Relaxed surfaces of Al3SbP2 (P-421m)

Miller indices refer to the conventional cell with roughly a = 5.7 Å, c = 17.1 Å. A slab's termination, or an adsorbate's site, needn't be the most stable one. Unless it was free, the lattice is the bulk crystal's, which may come from another functional.

A (001) slab (24 Al, 16 P and 8 Sb atoms), relaxed in r2SCAN+rVV10:
48
Lattice="5.6991 0 0 0 11.3982 0 0 0 31.2943" pbc="T T F"
Sb 2.301 8.703 7.018
Sb 0.354 10.851 6.962
Al 4.08 9.914 8.676
Al 1.299 6.968 8.837
Al 1.24 0.788 8.988
Al 4.952 5.287 9.124
Sb 5.674 2.862 9.997
P 2.878 5.755 10.243
P 2.95 11.325 10.309
Sb 5.597 8.563 10.353
Al 1.557 4.298 11.624
Al 4.219 1.394 11.68
Al 4.112 7.061 11.823
Al 1.519 10.047 11.751
P 0.008 0.038 13.015
P 2.861 2.85 13.014
P 0.007 5.65 12.983
P 2.797 8.554 13.121
Al 1.41 1.453 14.335
Al 4.311 4.249 14.334
Al 4.303 9.974 14.342
Al 1.346 7.114 14.353
P 2.853 0.012 15.609
P 2.833 5.69 15.598
P 0.003 2.838 15.686
P 5.683 8.557 15.696
Al 4.195 7.133 16.941
Al 4.259 1.396 16.959
Al 1.454 4.273 16.953
Al 1.461 9.998 16.96
P 5.647 5.694 18.173
P 0.011 0 18.281
P 2.858 2.811 18.28
P 2.856 8.598 18.311
Al 4.369 4.201 19.544
Al 1.263 7.187 19.471
Al 1.37 1.455 19.614
Al 4.406 9.95 19.67
Sb 2.748 5.685 20.941
P 0.1 2.922 20.985
P 0.029 8.493 21.052
Sb 2.824 11.386 21.298
Al 2.102 8.961 22.171
Al 4.09 2.062 22.307
Al 4.149 7.279 22.458
Al 1.23 4.334 22.618
Sb 3.203 3.397 24.333
Sb 5.151 5.545 24.276

A (001) slab (12 Al, 8 P and 4 Sb atoms), relaxed in r2SCAN+rVV10 with the first 12 atoms held:
24
Lattice="5.6991 0 0 0 5.6991 0 0 0 31.1554" pbc="T T F"
P 0 2.85 12.438
P 2.85 0 12.51
Al 1.403 1.446 13.779
Al 4.296 4.253 13.779
P 0 0 15.089
P 2.85 2.85 15.089
Al 4.209 1.359 16.401
Al 1.49 4.34 16.401
P 2.85 0 17.808
Sb 0 2.85 17.947
Al 1.572 1.277 19.338
Al 4.127 4.422 19.338
P 0 2.85 7.011
Al 1.039 1.811 8.651
Al 4.66 3.888 8.651
P 0 0 9.844
P 2.85 2.85 9.844
Al 4.249 1.4 11.167
Al 1.45 4.299 11.167
Sb 0 0 21.002
Sb 2.85 2.85 21.002
Al 3.948 1.098 22.587
Al 1.751 4.601 22.587
Sb 2.85 0 24.603

A (103) slab (36 Al, 24 P and 12 Sb atoms), relaxed in r2SCAN+rVV10 with the first 24 atoms held:
72
Lattice="5.6991 0 0 0 24.1206 0 0 0 24.8572" pbc="T T F"
Al 4.422 3.878 11.16
Al 4.34 23.756 11.239
Sb 2.85 1.782 11.283
P 2.85 21.867 11.267
Sb 2.85 5.942 11.424
P 2.85 17.977 11.398
Al 4.253 19.918 11.359
Al 4.127 8.215 11.479
Al 4.296 16.057 11.518
P 2.85 14.138 11.58
P 2.85 10.2 11.663
Al 4.209 12.156 11.701
Al 1.359 21.829 13.156
P 0 23.785 13.194
Al 1.446 17.928 13.339
P 0 19.847 13.277
Al 1.277 1.649 13.378
Sb 0 3.922 13.434
Al 1.403 14.067 13.498
P 0 16.008 13.459
Sb 0 8.082 13.574
Al 1.49 10.229 13.619
P 0 12.118 13.59
Al 1.572 5.987 13.697
Sb 2.642 5.804 6.841
Sb 2.523 10.228 6.937
P 2.78 1.684 7.204
P 2.767 21.901 7.32
P 2.715 14.326 7.475
P 2.773 18.065 7.481
Al 3.843 8.057 7.563
Al 3.883 3.666 7.748
Al 3.811 12.32 7.804
Al 3.859 23.86 7.89
Al 3.904 20.004 8.01
Al 3.944 16.169 8.101
Al 1.359 1.741 9.097
P 0.037 3.748 9.189
Al 1.354 5.753 9.198
Al 1.462 21.916 9.285
P 0.043 23.857 9.293
Sb 0.019 8.035 9.367
Al 1.447 18.053 9.44
Al 1.668 10.111 9.52
Sb 0.027 12.156 9.55
Al 1.564 14.28 9.536
P 0.041 19.996 9.461
P 0.047 16.131 9.596
P 2.896 17.854 15.261
Al 4.413 19.705 15.321
Sb 2.876 21.829 15.307
Al 4.518 23.874 15.337
P 2.891 13.989 15.396
Al 4.297 15.932 15.417
Sb 2.869 1.829 15.49
P 2.893 10.128 15.565
Al 4.312 12.069 15.572
Al 4.203 4.111 15.659
P 2.886 6.117 15.668
Al 4.209 8.123 15.76
Al 1.055 13.981 16.847
Al 1.094 17.816 16.756
Al 1.009 10.125 16.967
Al 1.033 6.199 17.109
Al 0.961 21.665 17.053
Al 0.994 1.808 17.294
P 5.623 15.92 17.376
P 5.565 19.659 17.382
P 5.616 12.084 17.537
P 5.63 8.18 17.653
Sb 5.372 23.757 17.92
Sb 5.491 4.06 18.016

A (110) slab (36 Al, 24 P and 12 Sb atoms), relaxed in r2SCAN+rVV10 with the first 24 atoms held:
72
Lattice="8.0597 0 0 0 17.0143 0 0 0 24.5632" pbc="T T F"
Al 6.045 1.643 11.17
Al 2.015 7.202 11.348
Al 2.015 12.434 11.286
Sb 0 0 11.378
Sb 4.03 0 11.378
P 0 5.893 11.378
P 4.03 5.893 11.378
Al 6.045 7.202 11.408
P 0 11.122 11.378
P 4.03 11.122 11.378
Al 6.045 12.434 11.471
Al 2.015 1.643 11.587
Sb 6.045 3.034 13.393
P 2.015 3.173 13.393
Al 0.093 4.58 13.393
Al 3.937 4.58 13.393
P 2.015 8.471 13.393
P 6.045 8.543 13.393
Al 0.03 9.812 13.393
Al 4 9.812 13.393
P 6.045 13.841 13.393
Sb 2.015 13.98 13.393
Al 4.238 15.371 13.393
Al 7.851 15.371 13.393
Sb 4.085 16.833 6.852
Sb 8.005 16.833 6.852
P 4.05 5.78 7.319
P 8.04 5.78 7.319
P 0.035 10.995 7.303
P 3.995 10.995 7.303
Al 2.015 1.097 7.643
Al 6.045 1.235 7.838
Al 6.045 12.024 7.76
Al 2.015 12.142 7.845
Al 2.015 6.794 7.913
Al 6.045 6.857 7.864
Al 0.178 15.493 9.175
Al 3.851 15.493 9.175
P 6.045 3.107 9.293
Al 4.143 4.569 9.346
Al 7.946 4.569 9.346
P 2.015 13.956 9.328
Sb 2.015 3.042 9.365
P 2.015 8.567 9.43
Al 4.037 9.843 9.356
Al 8.052 9.843 9.356
Sb 6.045 14.052 9.366
P 6.045 8.553 9.453
P 0.008 5.919 15.34
P 4.021 5.919 15.34
P 4.034 11.2 15.335
P 8.056 11.2 15.335
Al 2.015 1.742 15.357
Al 2.015 7.219 15.444
Al 6.045 7.213 15.38
Al 6.045 12.524 15.414
Sb 0.006 0.016 15.512
Sb 4.024 0.016 15.512
Al 2.015 12.478 15.568
Al 6.045 1.667 15.719
Al 4.115 4.18 16.9
Al 7.974 4.18 16.9
Al 4.051 9.451 16.874
Al 8.039 9.451 16.874
Al 0.131 14.948 17.093
Al 3.898 14.948 17.093
P 6.045 8.364 17.441
P 2.015 8.442 17.454
P 6.045 3.117 17.574
P 2.015 13.711 17.577
Sb 2.015 2.91 17.791
Sb 6.045 13.652 17.844

A (102) slab (36 Al, 24 P and 12 Sb atoms), relaxed in r2SCAN+rVV10 with the first 31 atoms held:
72
Lattice="5.6991 0 0 0 20.4794 0 0 0 29.1166" pbc="T T F"
Sb 2.85 8.443 11.497
P 0 19.031 11.73
Al 4.34 6.329 11.875
Al 1.49 17.184 12.129
P 2.85 4.482 12.273
Sb 0 15.07 12.507
Al 4.253 2.589 12.746
Al 1.572 13.039 13.039
P 2.85 0.694 13.165
Sb 0 10.964 13.186
Al 1.277 8.724 13.577
Al 4.296 19.314 13.661
P 0 6.741 13.787
Al 1.359 4.816 14.133
P 2.85 17.445 14.098
P 0 2.896 14.641
Al 4.209 15.525 14.605
P 2.85 13.6 14.952
Al 1.446 1.027 15.078
Al 4.127 11.618 15.161
Sb 2.85 9.378 15.553
P 0 19.647 15.573
Al 4.422 7.302 15.7
Al 1.403 17.752 15.993
Sb 2.85 5.271 16.232
P 0 15.859 16.465
Al 4.34 3.157 16.61
Al 1.49 14.012 16.864
P 2.85 1.31 17.008
Sb 0 11.898 17.242
Al 4.253 19.897 17.481
P 2.668 7.623 7.568
Al 3.391 9.807 8.06
Sb 0.14 14.25 8.071
P 2.766 3.731 8.41
Al 3.777 5.817 8.575
Al 1.494 11.761 8.597
Al 0.707 16.738 8.938
P 5.584 10.009 9.004
P 2.92 20.366 9.254
Al 3.936 1.955 9.394
Al 1.207 7.998 9.379
Al 4.376 18.513 9.807
P 5.69 6.022 9.944
Al 4.235 14.804 10.213
P 2.792 16.744 10.162
Al 1.44 4.112 10.315
Sb 2.828 12.65 10.755
P 0.067 2.234 10.861
Al 4.392 10.55 10.97
Al 1.536 0.296 11.164
Al 1.558 9.793 17.795
Sb 5.662 7.705 18.025
P 2.784 18.066 17.974
Al 4.267 16.181 18.425
Al 1.418 5.554 18.451
P 0.118 3.554 18.555
P 2.874 14.257 18.818
Al 1.549 1.633 18.94
Al 4.197 12.289 19.382
P 5.542 20.461 19.394
Al 0.941 18.316 19.468
P 2.931 10.257 19.699
Al 4.123 3.731 20.187
Al 4.158 8.178 20.176
Al 0.983 14.511 20.187
P 5.529 16.543 20.407
Sb 2.66 5.965 20.768
Sb 3.605 1.173 20.866
Al 1.027 10.666 21.02
P 5.62 12.725 21.23
Sb 0.301 8.391 22.108
